Relaxed structures: C2221 BaNb2O6(010) on Pm-3m LaAlO3(110)

1 cell of BaNb2O6(010) on 4 of LaAlO3(110), with [100] along [001]; the film is strained by +3.8% and −2.6% in the plane and −0.9% along its normal. The learned potential PET-MAD placed the film on the substrate, for up to three pairs of terminations. DFT then relaxed up to 6 Å on each side of the interface, with the rest of the substrate held and the rest of the film rigid, and the same atoms of each slab alone.

The interface (28 Al, 12 Ba, 28 La, 24 Nb and 156 O atoms), relaxed in r2SCAN+rVV10:
248
Lattice="7.5497 0 0 0 10.6769 0 0 0 50.4" pbc="T T F"
O 1.888 4.324 6.746
O 5.663 4.324 6.746
O 1.888 9.662 6.746
O 5.663 9.662 6.746
O 0.001 2.528 7.647
O 3.776 2.528 7.647
O 0.001 7.867 7.647
O 3.776 7.867 7.647
La 0.001 5.275 7.711
La 3.776 5.275 7.711
La 0.001 10.613 7.711
La 3.776 10.613 7.711
Al 1.889 2.824 7.82
Al 5.664 2.824 7.82
Al 1.889 8.163 7.82
Al 5.664 8.163 7.82
O 1.889 1.278 8.955
O 5.664 1.278 8.955
O 1.889 6.617 8.955
O 5.664 6.617 8.955
O 1.887 3.895 9.272
O 5.662 3.895 9.272
O 1.887 9.234 9.272
O 5.662 9.234 9.272
O 0 0.019 10.431
Al 1.888 0.003 10.43
O 3.775 0.019 10.431
Al 5.663 0.003 10.43
Al 1.888 5.342 10.43
Al 5.663 5.342 10.43
O 0 5.357 10.431
O 3.775 5.357 10.431
La 3.773 2.647 10.456
La 7.548 2.647 10.456
La 3.773 7.986 10.456
La 7.548 7.986 10.456
O 1.888 1.38 11.724
O 5.663 1.38 11.724
O 1.888 6.718 11.724
O 5.663 6.718 11.724
O 1.89 4.064 11.839
O 5.664 4.064 11.839
O 1.89 9.403 11.839
O 5.664 9.403 11.839
La 0 0 13.107
La 3.775 0 13.107
O 0 2.669 13.107
Al 1.887 2.669 13.107
O 3.775 2.669 13.107
Al 5.662 2.669 13.107
La 0 5.338 13.107
La 3.775 5.338 13.107
O 0 8.008 13.107
Al 1.887 8.008 13.107
O 3.775 8.008 13.107
Al 5.662 8.008 13.107
O 1.887 1.335 14.441
O 5.662 1.335 14.441
O 1.887 4.004 14.441
O 5.662 4.004 14.441
O 1.887 6.673 14.441
O 5.662 6.673 14.441
O 1.887 9.342 14.441
O 5.662 9.342 14.441
O 0 0 15.776
Al 1.887 0 15.776
O 3.775 0 15.776
Al 5.662 0 15.776
La 0 2.669 15.776
La 3.775 2.669 15.776
O 0 5.338 15.776
Al 1.887 5.338 15.776
O 3.775 5.338 15.776
Al 5.662 5.338 15.776
La 0 8.008 15.776
La 3.775 8.008 15.776
O 1.887 1.335 17.11
O 5.662 1.335 17.11
O 1.887 4.004 17.11
O 5.662 4.004 17.11
O 1.887 6.673 17.11
O 5.662 6.673 17.11
O 1.887 9.342 17.11
O 5.662 9.342 17.11
La 0 0 18.445
La 3.775 0 18.445
O 0 2.669 18.445
Al 1.887 2.669 18.445
O 3.775 2.669 18.445
Al 5.662 2.669 18.445
La 0 5.338 18.445
La 3.775 5.338 18.445
O 0 8.008 18.445
Al 1.887 8.008 18.445
O 3.775 8.008 18.445
Al 5.662 8.008 18.445
O 1.892 4.059 19.718
O 1.894 9.374 19.75
O 5.657 9.377 19.744
O 5.655 1.347 19.783
O 5.658 4.016 19.771
O 1.894 6.706 19.796
O 5.654 6.705 19.835
O 1.896 1.384 19.864
O 0.012 0.01 21.11
O 3.765 0.001 21.145
Al 5.665 0.009 21.105
La 3.809 2.653 21.115
La 7.51 2.652 21.115
Al 1.884 5.338 21.083
O 3.782 5.348 21.133
Al 5.664 5.333 21.143
O 7.542 5.355 21.103
La 0.035 8.004 21.112
La 3.741 8.011 21.103
Al 1.886 10.654 21.16
O 1.865 3.946 22.316
O 5.679 3.953 22.414
O 1.869 9.213 22.372
O 5.687 9.322 22.356
O 5.679 1.322 22.452
O 1.873 6.614 22.474
O 5.679 6.593 22.618
O 1.868 1.194 22.675
O 3.724 2.621 23.718
Al 1.885 2.761 23.659
Al 5.662 8.128 23.664
O 0.039 2.626 23.774
Al 5.65 2.704 23.809
La 0.07 5.317 23.793
La 3.707 5.347 23.785
O 3.822 7.917 23.78
O 7.51 7.905 23.837
La 7.51 0.003 23.862
Al 1.908 8.002 23.853
La 3.818 10.648 23.881
O 1.913 4.119 24.888
O 5.608 1.333 25.049
O 5.612 4.253 24.983
O 5.638 9.296 25.041
O 1.918 9.576 24.958
O 1.937 6.613 25.155
O 0.134 0.557 26.479
O 7.542 5.107 26.484
O 3.723 0.514 26.597
O 3.825 5.116 26.576
Ba 0.043 8.145 26.575
Nb 1.94 4.802 26.739
O 1.893 2.726 26.849
Ba 3.721 8.192 26.849
Nb 5.76 0.884 26.91
Nb 5.734 4.595 26.938
Nb 1.942 0.9 27.186
O 6.248 2.754 27.172
O 5.778 6.518 27.701
O 5.851 9.735 27.733
O 1.755 6.582 27.791
O 1.706 9.625 27.902
O 1.999 4.33 28.788
O 5.345 1.175 28.902
O 5.34 4.347 28.901
O 1.977 1.213 29.025
O 3.708 6.709 29.544
O 3.729 9.45 29.51
Nb 5.517 6.254 29.648
Nb 1.762 6.094 29.655
Nb 5.527 9.959 29.664
Nb 1.719 9.807 29.812
Ba 7.424 2.784 29.903
O 7.486 5.776 29.931
O 7.483 10.362 29.988
O 5.937 8.077 30.313
Ba 3.712 2.779 30.412
O 1.504 8.038 30.488
O 2.337 0.051 31.393
O 5.18 0.052 31.394
O 2.326 5.402 31.398
O 5.171 5.394 31.394
Ba 3.751 8.061 32.298
O 1.578 2.722 32.373
O 5.931 2.726 32.375
O 7.517 0.436 32.804
O 7.539 5.015 32.806
Ba 7.527 8.06 32.981
Nb 1.8 0.866 33.082
Nb 5.603 0.893 33.1
Nb 1.905 4.552 33.099
Nb 5.709 4.58 33.08
O 3.748 1.329 33.34
O 3.759 4.119 33.341
O 2.134 6.504 33.84
O 5.389 6.51 33.826
O 2.117 9.616 33.827
O 5.373 9.623 33.838
O 1.6 1.157 35.011
O 5.896 1.164 35.02
O 1.613 4.282 35.02
O 5.905 4.291 35.013
O 7.533 6.665 35.511
O 7.522 9.457 35.511
Nb 5.677 6.227 35.745
Nb 1.828 9.893 35.748
Nb 1.933 6.209 35.762
Nb 5.573 9.916 35.764
Ba 3.754 2.724 35.863
O 3.763 5.771 36.046
O 3.742 10.353 36.046
Ba 7.529 2.722 36.545
O 2.158 8.06 36.473
O 5.349 8.064 36.47
O 1.405 0.052 37.458
O 6.112 0.051 37.458
O 1.396 5.394 37.459
O 6.101 5.402 37.463
Ba 7.528 8.063 38.332
O 2.172 2.725 38.435
O 5.338 2.721 38.433
Ba 3.753 8.059 38.837
O 3.759 0.397 38.885
O 3.746 5.04 38.884
Nb 1.937 1.016 39.131
Nb 5.57 4.431 39.129
Nb 5.673 0.628 39.241
Nb 1.834 4.817 39.24
O 7.514 1.282 39.4
O 7.541 4.161 39.398
O 5.851 6.672 39.89
O 1.657 9.447 39.891
O 1.667 6.523 39.956
O 5.841 9.6 39.953
O 2.105 1.165 41.046
O 5.401 4.283 41.048
O 5.398 1.203 41.148
O 2.102 4.243 41.147
Ba 7.527 2.723 41.709
Nb 5.748 6.454 41.71
Nb 1.755 9.666 41.711
O 3.884 6.272 42.078
O 3.617 9.859 42.089
O 7.403 5.695 42.297
Nb 1.914 5.933 42.255
Nb 5.588 10.193 42.257
O 0.102 10.426 42.292
Ba 3.752 2.723 42.448
O 1.613 7.931 42.403
O 5.888 8.191 42.399
O 5.379 0.489 43.704
O 2.133 4.963 43.703

The strained slab of C2221 BaNb2O6(010) alone (12 Ba, 24 Nb and 72 O atoms), relaxed in r2SCAN+rVV10:
108
Lattice="7.5497 0 0 0 10.6769 0 0 0 32" pbc="T T F"
O 1.588 5.794 6.713
O 5.921 10.318 6.715
O 5.375 2.592 8.045
O 2.127 2.841 8.047
Ba 7.526 8.056 7.956
O 3.635 0.334 8.134
O 3.868 5.099 8.137
Nb 5.685 0.586 8.171
Nb 1.817 4.848 8.17
O 0.103 0.938 8.369
O 7.398 4.501 8.36
Nb 1.976 1.103 8.711
Nb 5.527 4.329 8.71
Ba 3.751 8.054 8.719
O 1.616 6.54 9.273
O 5.885 9.568 9.272
O 5.881 6.507 9.372
O 1.622 9.604 9.371
O 5.43 1.178 10.474
O 2.083 1.311 10.535
O 5.423 4.121 10.535
O 2.071 4.253 10.477
O 3.736 6.612 11.014
O 3.767 9.495 11.013
Nb 1.89 5.962 11.186
Nb 5.612 10.146 11.185
Nb 5.701 6.335 11.288
Nb 1.802 9.775 11.288
O 7.531 5.73 11.538
O 7.521 10.38 11.537
Ba 7.527 2.713 11.555
O 1.565 8.055 11.966
O 5.937 8.055 11.968
Ba 3.752 2.715 12.085
O 2.335 0.044 12.968
O 5.178 0.045 12.969
O 2.324 5.395 12.973
O 5.168 5.387 12.969
O 1.575 2.715 13.948
Ba 3.749 8.054 13.873
O 5.929 2.72 13.95
O 7.515 0.429 14.379
O 7.537 5.009 14.381
Ba 7.525 8.053 14.556
Nb 1.798 0.859 14.657
Nb 5.601 0.886 14.675
Nb 1.903 4.546 14.674
Nb 5.707 4.574 14.655
O 3.746 1.323 14.915
O 3.757 4.112 14.916
O 2.132 6.497 15.415
O 5.387 6.503 15.401
O 2.115 9.609 15.402
O 5.371 9.616 15.413
O 1.598 1.15 16.587
O 5.894 1.157 16.595
O 1.61 4.276 16.595
O 5.903 4.284 16.588
O 7.531 6.658 17.086
O 7.52 9.45 17.086
Nb 1.931 6.202 17.337
Nb 5.675 6.22 17.32
Nb 1.826 9.886 17.323
Nb 5.571 9.909 17.338
Ba 3.752 2.717 17.438
O 3.76 5.764 17.621
O 3.74 10.346 17.62
O 2.156 8.053 18.048
O 5.347 8.057 18.045
Ba 7.527 2.715 18.119
O 1.403 0.045 19.033
O 6.11 0.044 19.033
O 1.394 5.387 19.034
O 6.099 5.395 19.038
Ba 7.526 8.057 19.907
O 2.17 2.718 20.01
O 5.336 2.714 20.008
Ba 3.751 8.052 20.412
O 3.757 0.39 20.46
O 3.744 5.034 20.459
Nb 1.935 1.009 20.706
Nb 5.568 4.424 20.704
Nb 5.67 0.621 20.816
Nb 1.831 4.811 20.815
O 7.512 1.276 20.975
O 7.539 4.154 20.973
O 1.665 6.516 21.531
O 5.849 6.665 21.465
O 1.655 9.441 21.466
O 5.839 9.593 21.528
O 2.103 1.159 22.621
O 5.399 4.276 22.623
O 5.396 1.196 22.723
O 2.1 4.236 22.722
Ba 7.524 2.716 23.284
Nb 5.746 6.447 23.285
Nb 1.753 9.659 23.286
O 3.882 6.265 23.652
O 3.615 9.852 23.664
Nb 1.911 5.926 23.83
Nb 5.586 10.187 23.832
O 7.401 5.688 23.872
O 0.1 10.419 23.867
Ba 3.75 2.716 24.023
O 1.611 7.924 23.978
O 5.885 8.184 23.974
O 5.377 0.482 25.279
O 2.131 4.956 25.278
